Relaxed crystal structures

Hg2P3Cl (C2/c), relaxed in HSE06:
{"group": "C2/c", "cell": {"a": 7.907, "b": 8.916, "c": 7.687, "beta": 98.09}, "sites": [["Hg", "8f", 0.2287, 0.1365, 0.1766], ["P", "4e", 0, 0.3059, 0.25], ["P", "8f", 0.1167, 0.4449, 0.4712], ["Cl", "4e", 0, 0.8706, 0.25]]}

Cd2As3I (C2/c), relaxed in HSE06:
{"group": "C2/c", "cell": {"a": 8.535, "b": 9.69, "c": 8.061, "beta": 100.3}, "sites": [["Cd", "8f", 0.2578, 0.1444, 0.2178], ["As", "4e", 0, 0.2912, 0.25], ["As", "8f", 0.1221, 0.4537, 0.4661], ["I", "4e", 0, 0.8709, 0.25]]}

Zn2As3Br (C2/c), relaxed in HSE06:
{"group": "C2/c", "cell": {"a": 7.858, "b": 9.207, "c": 7.749, "beta": 100.11}, "sites": [["Zn", "8f", 0.2683, 0.1437, 0.2254], ["As", "4e", 0, 0.277, 0.25], ["As", "8f", 0.1342, 0.4537, 0.4668], ["Br", "4e", 0, 0.8417, 0.25]]}

Hg2As3Br (C2/c), relaxed in HSE06:
{"group": "C2/c", "cell": {"a": 8.169, "b": 9.418, "c": 8.284, "beta": 98.44}, "sites": [["Hg", "8f", 0.2284, 0.1351, 0.1658], ["As", "4e", 0, 0.2975, 0.25], ["As", "8f", 0.128, 0.442, 0.479], ["Br", "4e", 0, 0.8635, 0.25]]}

Zn2Sb3I (C2/c), relaxed in HSE06:
{"group": "C2/c", "cell": {"a": 8.489, "b": 10.148, "c": 8.517, "beta": 100.03}, "sites": [["Zn", "8f", 0.2695, 0.1384, 0.2231], ["Sb", "4e", 0, 0.2629, 0.25], ["Sb", "8f", 0.147, 0.4532, 0.4707], ["I", "4e", 0, 0.8317, 0.25]]}

Zn2Sb3Br (C2/c), relaxed in HSE06:
{"group": "C2/c", "cell": {"a": 8.271, "b": 10.193, "c": 8.528, "beta": 100.15}, "sites": [["Zn", "8f", 0.2726, 0.1403, 0.2218], ["Sb", "4e", 0, 0.2668, 0.25], ["Sb", "8f", 0.1516, 0.4541, 0.4725], ["Br", "4e", 0, 0.8116, 0.25]]}

Zn2As3Br (Cc), relaxed in HSE06:
{"group": "Cc", "cell": {"a": 8.084, "b": 11.795, "c": 6.695, "beta": 108.42}, "sites": [["Zn", "4a", 0.012, 0.3869, 0.018], ["Zn", "4a", -0.0001, 0.7692, -0.0175], ["As", "4a", 0.9543, 0.0798, 0.0089], ["As", "4a", 0.3285, 0.4096, 0.1226], ["As", "4a", 0.3246, 0.7489, 0.1061], ["Br", "4a", 0.4141, 0.0785, 0.1213]]}

Cd2P3I (C2/c), relaxed in HSE06:
{"group": "C2/c", "cell": {"a": 8.302, "b": 9.361, "c": 7.58, "beta": 99.39}, "sites": [["Cd", "8f", 0.2496, 0.1425, 0.2243], ["P", "4e", 0, 0.3057, 0.25], ["P", "8f", 0.1102, 0.4554, 0.4598], ["I", "4e", 0, 0.8785, 0.25]]}
